Relaxed structures: Mo(110) on LaAlO3(10−14) (rhombohedral perovskite structure)

The metal film is strained to fit the substrate, and the learned potential PET-MAD placed it. DFT then relaxed the substrate's upper half and the film's two nearest planes, with the rest of the film rigid.

The substrate's slab alone (8 Al, 8 La and 24 O atoms), relaxed in r2SCAN+rVV10:
40
Lattice="-3.0925 4.3695 0 -6.1739 -4.3695 0 0 0 29.6282" pbc="T T F"
O -7.125 -2.988 5.5
O -5.192 0.827 5.5
La -6.18 -1.087 6.442
La -3.085 1.086 6.442
O -1.564 -1.055 6.476
O -7.694 1.06 6.476
Al -6.291 -4.184 6.59
Al -6.043 2.012 6.59
O -3.945 -1.035 7.612
O -2.293 3.178 7.612
O -6.812 -3.35 8.087
O -5.43 1.244 8.087
Al -7.709 -2.17 9.183
La -1.53 -1.082 9.212
O -6.225 -0.996 9.175
Al -4.616 0.005 9.183
O -3.015 1.014 9.175
La -7.708 1.101 9.212
O -3.884 -1.201 10.459
O -2.43 3.291 10.459
O -6.884 -3.141 10.608
O -5.257 1.106 10.608
Al -6.154 -4.348 11.883
La -6.154 -1.075 11.854
O -1.58 -0.988 11.891
O -7.636 1.023 11.891
La -3.065 1.108 11.854
Al -6.152 2.197 11.883
O -3.957 -0.992 12.978
O -2.257 3.152 12.978
O -6.824 -3.308 13.454
O -5.395 1.218 13.454
Al -7.82 -1.987 14.474
Al -4.479 -0.16 14.474
La -1.511 -1.061 14.624
O -6.168 -1.034 14.587
La -7.682 1.111 14.623
O -3.032 1.081 14.588
O -3.645 -1.356 15.565
O -8.67 -0.802 15.565

The strained film alone (24 Mo atoms), relaxed in r2SCAN+rVV10:
24
Lattice="-3.0925 4.3695 0 -6.1739 -4.3695 0 0 0 29.6282" pbc="T T F"
Mo -5.173 -2.768 17.711
Mo -6.719 -0.583 17.711
Mo -3.631 -0.583 17.711
Mo -5.177 1.601 17.711
Mo -2.088 1.601 17.711
Mo -3.634 3.786 17.711
Mo -6.719 -2.766 19.898
Mo -8.265 -0.582 19.898
Mo -5.177 -0.582 19.898
Mo -2.088 -0.582 19.898
Mo -6.723 1.603 19.898
Mo -3.634 1.603 19.898
Mo -5.176 -2.765 22.176
Mo -6.722 -0.58 22.176
Mo -3.634 -0.58 22.176
Mo -5.18 1.604 22.176
Mo -2.091 1.604 22.176
Mo -3.637 3.789 22.176
Mo -6.721 -2.765 24.399
Mo -8.267 -0.58 24.399
Mo -5.178 -0.58 24.399
Mo -2.089 -0.58 24.399
Mo -6.724 1.604 24.399
Mo -3.635 1.604 24.399
